Relaxed structures: Fm-3m NaCl(100) on Fddd Ag2SO4(011)

6 cells of NaCl(100) on 2 of Ag2SO4(011), with [001] along [100]; the film is strained by +4.0% and −2.8% in the plane and +0.1% along its normal. The learned potential PET-MAD placed the film on the substrate, for up to three pairs of terminations. DFT then relaxed up to 6 Å on each side of the interface, with the rest of the substrate held and the rest of the film rigid, and the same atoms of each slab alone.

The interface (40 Ag, 42 Cl, 42 Na, 80 O and 20 S atoms), relaxed in r2SCAN+rVV10:
224
Lattice="5.7743 0 0 0 16.196 0 0 0 50.4" pbc="T T F"
O 3.51 0.457 6.61
O 3.679 4.506 6.608
O 3.51 8.555 6.61
O 3.679 12.604 6.608
Ag 1.54 1.268 6.979
Ag 5.655 5.317 6.973
Ag 1.54 9.367 6.979
Ag 5.655 13.415 6.973
O 5.27 1.856 7.55
O 1.922 5.903 7.558
O 5.27 9.954 7.55
O 1.922 14.001 7.558
S 4.416 0.644 7.753
S 2.78 4.694 7.756
S 4.416 8.742 7.753
S 2.78 12.792 7.756
O 1.896 3.509 7.912
O 5.301 7.558 7.903
O 1.896 11.607 7.912
O 5.301 15.656 7.903
O 3.641 0.815 9.023
O 3.562 4.867 9.022
O 3.641 8.913 9.023
O 3.562 12.966 9.022
Ag 5.603 3.493 9.278
Ag 1.594 7.54 9.278
Ag 5.603 11.591 9.278
Ag 1.594 15.638 9.278
Ag 2.846 2.67 10.275
Ag 4.365 6.719 10.275
Ag 2.846 10.768 10.275
Ag 4.365 14.817 10.275
O 0.85 1.332 10.57
O 0.593 5.382 10.57
O 0.85 9.43 10.57
O 0.593 13.48 10.57
O 4.93 2.666 11.646
O 2.288 6.715 11.646
O 4.93 10.764 11.646
O 2.288 14.813 11.646
S 0 1.453 11.784
S 1.444 5.502 11.784
S 0 9.551 11.784
S 1.444 13.6 11.784
O 4.93 0.24 11.922
O 2.288 4.29 11.922
O 4.93 8.338 11.922
O 2.288 12.388 11.922
O 0.844 1.578 12.998
O 0.6 5.627 12.998
O 0.844 9.676 12.998
O 0.6 13.725 12.998
Ag 2.887 0.299 13.218
Ag 4.331 4.348 13.218
Ag 2.887 8.397 13.218
Ag 4.331 12.446 13.218
Ag 1.444 3.473 14.305
Ag 0 7.522 14.305
Ag 1.444 11.571 14.305
Ag 0 15.62 14.305
O 3.487 2.194 14.525
O 3.731 6.243 14.525
O 3.487 10.292 14.525
O 3.731 14.341 14.525
O 5.175 3.531 15.601
O 2.043 7.58 15.601
O 5.175 11.629 15.601
O 2.043 15.678 15.601
S 4.331 2.318 15.739
S 2.887 6.367 15.739
S 4.331 10.416 15.739
S 2.887 14.466 15.739
O 5.175 1.106 15.877
O 2.043 5.155 15.877
O 5.175 9.204 15.877
O 2.043 13.253 15.877
O 3.487 2.443 16.953
O 3.731 6.492 16.953
O 3.487 10.541 16.953
O 3.731 14.59 16.953
Ag 1.444 1.164 17.173
Ag 0 5.213 17.173
Ag 1.444 9.262 17.173
Ag 0 13.311 17.173
Ag 4.331 0.289 18.261
Ag 2.887 4.338 18.261
Ag 4.331 8.387 18.261
Ag 2.887 12.436 18.261
O 0.844 3.059 18.481
O 0.6 7.108 18.481
O 0.844 11.157 18.481
O 0.6 15.206 18.481
O 2.288 0.347 19.557
O 4.93 4.396 19.557
O 2.288 8.445 19.557
O 4.93 12.495 19.557
S 0 3.184 19.695
S 1.444 7.233 19.695
S 0 11.282 19.695
S 1.444 15.331 19.695
O 4.93 1.971 19.833
O 2.288 6.02 19.833
O 4.93 10.069 19.833
O 2.288 14.118 19.833
O 0.872 3.317 20.893
O 0.611 7.368 20.914
O 0.834 11.395 20.924
O 0.598 15.46 20.917
Ag 4.332 6.255 20.969
Ag 2.877 2.049 21.15
Ag 2.869 10.192 21.056
Ag 4.203 14.522 21.15
Ag 1.905 5.237 22.183
Ag 5.505 9.305 22.244
Ag 1.323 13.366 22.223
O 3.483 8.08 22.436
O 3.316 12.063 22.399
O 4.009 0.42 22.541
Ag 0.538 1.084 22.563
O 3.714 3.781 22.618
O 5.469 5.419 22.956
O 4.997 13.465 23.384
S 4.795 4.213 23.544
O 1.717 9.39 23.462
O 2.319 15.221 23.525
S 4.087 12.315 23.643
O 0.005 3.121 23.719
S 2.665 8.263 23.674
S 3.279 0.132 23.831
O 1.92 7.005 23.948
O 4.883 11.097 23.989
O 2.483 1.319 24.244
Ag 5.468 7.188 24.575
Ag 1.951 3.79 24.692
Ag 1.232 11.484 24.668
O 4.215 4.614 24.842
O 3.545 8.561 24.821
O 3.168 12.633 24.758
O 4.256 15.948 24.857
Ag 0.617 14.55 24.991
Na 4.65 10.131 26.417
Na 2.296 7.5 26.893
Cl 1.902 10.235 26.981
Cl 5.274 12.906 27.02
Na 2.068 1.939 27.063
Cl 1.942 4.748 27.069
Na 4.851 4.711 27.083
Cl 5.17 7.435 27.132
Na 2.487 12.874 27.146
Cl 1.867 15.487 27.129
Na 4.656 15.672 27.124
Cl 4.95 2.086 27.165
Cl 2.129 7.457 29.781
Na 2.027 10.151 29.811
Cl 4.922 10.165 29.79
Na 5.073 12.832 29.841
Cl 2.061 2.05 29.854
Na 4.952 2.068 29.866
Na 2.035 4.758 29.87
Cl 4.927 4.782 29.869
Na 5.012 7.489 29.879
Cl 2.162 12.852 29.863
Na 1.988 15.546 29.902
Cl 4.889 15.537 29.869
Na 2.071 2.059 32.633
Cl 4.958 2.059 32.633
Cl 2.071 4.758 32.633
Na 4.958 4.758 32.633
Na 2.071 7.458 32.633
Cl 4.958 7.458 32.633
Cl 2.071 10.157 32.633
Na 4.958 10.157 32.633
Na 2.071 12.856 32.633
Cl 4.958 12.856 32.633
Cl 2.071 15.556 32.633
Na 4.958 15.556 32.633
Cl 2.071 2.059 35.411
Na 4.958 2.059 35.411
Na 2.071 4.758 35.411
Cl 4.958 4.758 35.411
Cl 2.071 7.458 35.411
Na 4.958 7.458 35.411
Na 2.071 10.157 35.411
Cl 4.958 10.157 35.411
Cl 2.071 12.856 35.411
Na 4.958 12.856 35.411
Na 2.071 15.556 35.411
Cl 4.958 15.556 35.411
Na 2.071 2.059 38.189
Cl 4.958 2.059 38.189
Cl 2.071 4.758 38.189
Na 4.958 4.758 38.189
Na 2.071 7.458 38.189
Cl 4.958 7.458 38.189
Cl 2.071 10.157 38.189
Na 4.958 10.157 38.189
Na 2.071 12.856 38.189
Cl 4.958 12.856 38.189
Cl 2.071 15.556 38.189
Na 4.958 15.556 38.189
Cl 2.071 2.061 40.953
Na 4.973 2.065 40.986
Na 2.086 4.765 40.986
Cl 4.958 4.76 40.953
Cl 2.071 7.46 40.953
Na 4.973 7.464 40.986
Na 2.086 10.163 40.986
Cl 4.958 10.159 40.953
Cl 2.071 12.858 40.953
Na 4.973 12.863 40.986
Na 2.086 15.562 40.986
Cl 4.958 15.558 40.953
Na 2.078 2.061 43.69
Na 4.965 4.761 43.69
Na 2.078 7.46 43.69
Na 4.965 10.159 43.69
Na 2.078 12.858 43.69
Na 4.965 15.558 43.69
Cl 4.964 2.06 43.795
Cl 2.077 4.759 43.795
Cl 4.964 7.459 43.795
Cl 2.077 10.158 43.795
Cl 4.964 12.857 43.795
Cl 2.077 15.557 43.795

The strained slab of Fm-3m NaCl(100) alone (42 Cl and 42 Na atoms), relaxed in r2SCAN+rVV10:
84
Lattice="5.7743 0 0 0 16.196 0 0 0 30.24" pbc="T T F"
Cl 4.963 2.06 6.742
Cl 2.075 4.758 6.743
Cl 4.962 7.457 6.738
Cl 2.073 10.157 6.744
Cl 4.962 12.856 6.739
Cl 2.076 15.556 6.739
Na 2.076 2.06 6.848
Na 4.951 4.759 6.848
Na 2.069 7.458 6.846
Na 4.972 10.157 6.849
Na 4.959 15.557 6.85
Na 2.079 12.859 6.852
Na 4.96 2.06 9.538
Na 2.075 4.756 9.54
Na 4.963 7.456 9.534
Na 2.062 10.157 9.54
Na 4.964 12.857 9.536
Na 2.072 15.557 9.537
Cl 2.074 2.056 9.577
Cl 4.959 4.756 9.578
Cl 2.071 7.456 9.575
Cl 4.959 10.158 9.576
Cl 2.071 12.858 9.577
Cl 4.959 15.555 9.574
Na 2.069 2.058 12.34
Cl 4.956 2.058 12.34
Cl 2.069 4.758 12.34
Na 4.956 4.758 12.34
Na 2.069 7.457 12.34
Cl 4.956 7.457 12.34
Cl 2.069 10.156 12.34
Na 4.956 10.156 12.34
Na 2.069 12.855 12.34
Cl 4.956 12.855 12.34
Cl 2.069 15.555 12.34
Na 4.956 15.555 12.34
Cl 2.069 2.058 15.118
Na 4.956 2.058 15.118
Na 2.069 4.758 15.118
Cl 4.956 4.758 15.118
Cl 2.069 7.457 15.118
Na 4.956 7.457 15.118
Na 2.069 10.156 15.118
Cl 4.956 10.156 15.118
Cl 2.069 12.855 15.118
Na 4.956 12.855 15.118
Na 2.069 15.555 15.118
Cl 4.956 15.555 15.118
Na 2.069 2.058 17.896
Cl 4.956 2.058 17.896
Cl 2.069 4.758 17.896
Na 4.956 4.758 17.896
Na 2.069 7.457 17.896
Cl 4.956 7.457 17.896
Cl 2.069 10.156 17.896
Na 4.956 10.156 17.896
Na 2.069 12.855 17.896
Cl 4.956 12.855 17.896
Cl 2.069 15.555 17.896
Na 4.956 15.555 17.896
Cl 2.069 2.06 20.66
Na 4.971 2.064 20.692
Na 2.084 4.764 20.692
Cl 4.956 4.76 20.66
Cl 2.069 7.459 20.66
Na 4.971 7.463 20.692
Na 2.084 10.162 20.692
Cl 4.956 10.158 20.66
Cl 2.069 12.857 20.66
Na 4.971 12.862 20.692
Na 2.084 15.561 20.692
Cl 4.956 15.557 20.66
Na 2.076 2.06 23.396
Na 4.963 4.76 23.396
Na 2.076 7.459 23.396
Na 4.963 10.158 23.396
Na 2.076 12.858 23.396
Na 4.963 15.557 23.396
Cl 4.962 2.059 23.502
Cl 2.075 4.758 23.502
Cl 4.962 7.458 23.502
Cl 2.075 10.157 23.502
Cl 4.962 12.856 23.502
Cl 2.075 15.556 23.502
